Relaxed surfaces of Na3SnCl7 (Cm)

Miller indices refer to the conventional cell with roughly a = 11.9 Å, b = 8.7 Å, c = 6.9 Å, beta = 93.6°. A slab's termination, or an adsorbate's site, needn't be the most stable one. Unless it was free, the lattice is the bulk crystal's, which may come from another functional.

A (100) slab (14 Cl, 6 Na and 2 Sn atoms), relaxed in r2SCAN+rVV10 with the first 10 atoms held:
22
Lattice="6.6968 0 0 0 8.4946 0 0 0 23.6602" pbc="T T F"
Cl 1.937 4.247 9.842
Cl 1.162 0 10.279
Cl 4.765 1.725 10.283
Cl 4.765 6.769 10.283
Na 6.173 4.247 10.744
Cl 4.232 4.247 12.916
Cl 0.46 2.524 12.957
Cl 0.46 5.971 12.957
Na 2.877 2.251 14.239
Na 2.877 6.244 14.239
Cl 3.793 0 7.432
Cl 0.061 1.756 7.471
Cl 0.061 6.738 7.471
Sn 5.826 0 8.834
Na 2.451 1.969 8.764
Na 2.451 6.526 8.764
Sn 6.227 4.247 14.438
Na 6.436 0 14.662
Cl 2.277 0 15.266
Cl 5.209 2.463 15.756
Cl 1.56 4.247 15.771
Cl 5.209 6.031 15.756

A (100) slab (28 Cl, 12 Na and 4 Sn atoms), relaxed in r2SCAN+rVV10 with the first 12 atoms held:
44
Lattice="8.4946 0 0 0 13.3936 0 0 0 25.8319" pbc="T T F"
Sn 0 0.028 11.092
Sn 0 6.724 11.092
Cl 4.247 3.921 12.014
Cl 4.247 10.618 12.014
Cl 1.725 1.093 12.455
Cl 6.769 1.093 12.455
Cl 0 4.696 12.451
Cl 1.725 7.79 12.455
Cl 6.769 7.79 12.455
Cl 0 11.393 12.451
Na 4.247 6.382 12.916
Na 4.247 13.079 12.916
Na 0 0.008 7.763
Cl 0 2.045 9.52
Cl 1.729 12.485 9.54
Cl 6.766 12.485 9.54
Cl 1.719 5.784 9.626
Cl 6.776 5.784 9.626
Cl 0 8.79 9.607
Na 1.958 3.489 11.074
Na 6.536 3.489 11.074
Na 1.955 10.038 11.079
Na 6.54 10.038 11.079
Cl 4.247 8.358 15.026
Cl 4.247 1.721 15.069
Cl 2.548 5.411 15.086
Cl 5.947 5.411 15.086
Cl 2.547 12.152 15.055
Cl 5.947 12.152 15.055
Cl 0 8.936 15.45
Na 2.247 9.774 16.392
Na 6.248 9.774 16.392
Na 0 6.469 16.467
Na 2.259 3.019 16.637
Na 6.236 3.019 16.637
Sn 4.247 6.395 16.594
Sn 4.247 13.08 16.593
Cl 0 3.991 17.327
Cl 2.502 0.642 17.929
Cl 5.993 0.642 17.929
Cl 2.491 7.422 17.903
Cl 6.004 7.422 17.903
Cl 4.247 10.986 17.871
Cl 4.247 4.398 17.974

A (31-1) slab (28 Cl, 12 Na and 4 Sn atoms), relaxed in r2SCAN+rVV10 with the first 18 atoms held:
44
Lattice="9.3681 0 0 0.6362 10.7982 0 0 0 28.2989" pbc="T T F"
Na 2.181 3.427 11.677
Cl 5.679 6.089 12.52
Cl 1.129 7.847 12.64
Sn 3.426 7.015 12.66
Na 0.658 10.732 12.745
Cl 2.201 1.332 13.153
Na 4.858 10.563 13.318
Cl 7.449 9.68 13.603
Cl 2.693 5.041 13.898
Cl 7.967 1.984 14.36
Cl 3.986 8.24 14.696
Na 6.669 7.316 14.774
Cl 0.798 9.978 15.616
Cl 4.98 0.938 15.737
Sn 7.277 0.106 15.756
Na 4.509 3.823 15.841
Cl 6.688 5.22 16.249
Na 8.71 3.654 16.415
Cl 7.757 1.771 7.413
Cl 8.446 5.119 8.201
Na 7.332 10.533 8.76
Cl 1.252 2.533 9.225
Sn 8.261 3.035 9.441
Cl 5.86 3.46 9.765
Na 5.94 6.168 9.77
Cl 7.583 8.214 9.783
Na 9.624 6.626 10.249
Cl 2.952 5.815 10.49
Cl 7.89 0.983 10.784
Cl 4.113 8.897 11.267
Cl 8.787 4.296 11.525
Cl 1.913 2.914 16.651
Cl 7.283 8.882 17.001
Cl 3.167 6.009 17.223
Na 0.876 7.744 17.538
Cl 7.846 1.309 17.783
Na 1.258 0.672 18.026
Cl 9.531 5.26 18.538
Cl 4.583 3.259 18.697
Sn 2.396 4.227 18.819
Cl 2.533 9.186 18.942
Na 4.392 7.413 19.185
Cl 1.434 2.453 20.1
Cl 2.946 5.638 20.685

A (310) slab (28 Cl, 12 Na and 4 Sn atoms), relaxed in r2SCAN+rVV10 with the first 18 atoms held:
44
Lattice="6.6968 0 0 0.4193 13.8806 0 0 0 28.8967" pbc="T T F"
Na 3.297 10.955 11.849
Cl 2.775 13.461 11.974
Cl 0.879 7.031 12.147
Sn 6.669 9.196 12.812
Na 7.011 13.819 12.802
Na 3.297 7.29 13.432
Cl 5.604 11.321 13.379
Cl 0.879 2.398 14.149
Cl 2.001 9.735 14.06
Cl 5.604 8.153 14.748
Cl 4.651 0.8 14.795
Na 3.297 3.157 15.218
Cl 2.775 5.663 15.343
Cl 1.298 13.114 15.516
Sn 6.669 1.399 16.182
Na 0.315 6.021 16.171
Cl 5.604 3.523 16.748
Na 3.716 13.373 16.802
Cl 0.28 4.775 7.809
Cl 4.165 2.765 8.176
Cl 0.569 1.319 8.533
Na 2.884 5.126 8.755
Cl 2.557 7.647 8.821
Na 6.728 7.293 9.393
Sn 6.181 3.232 9.518
Na 2.799 1.343 10.101
Cl 5.025 5.139 10.557
Cl 0.868 10.232 10.818
Cl 1.494 3.691 10.876
Cl 5.235 1.819 11.326
Cl 4.669 8.611 11.458
Cl 1.996 1.926 17.446
Cl 1.365 8.483 17.529
Na 0.597 11.476 17.893
Cl 5.652 0.261 18.105
Cl 5.052 7.002 18.099
Cl 3.071 11.741 18.659
Na 3.678 9.271 18.816
Cl 1.215 5.337 18.935
Sn 0.328 7.543 19.554
Na 3.687 5.635 20.008
Cl 6.124 9.776 19.984
Cl 2.344 7.96 20.868
Cl 5.839 6.596 21.435
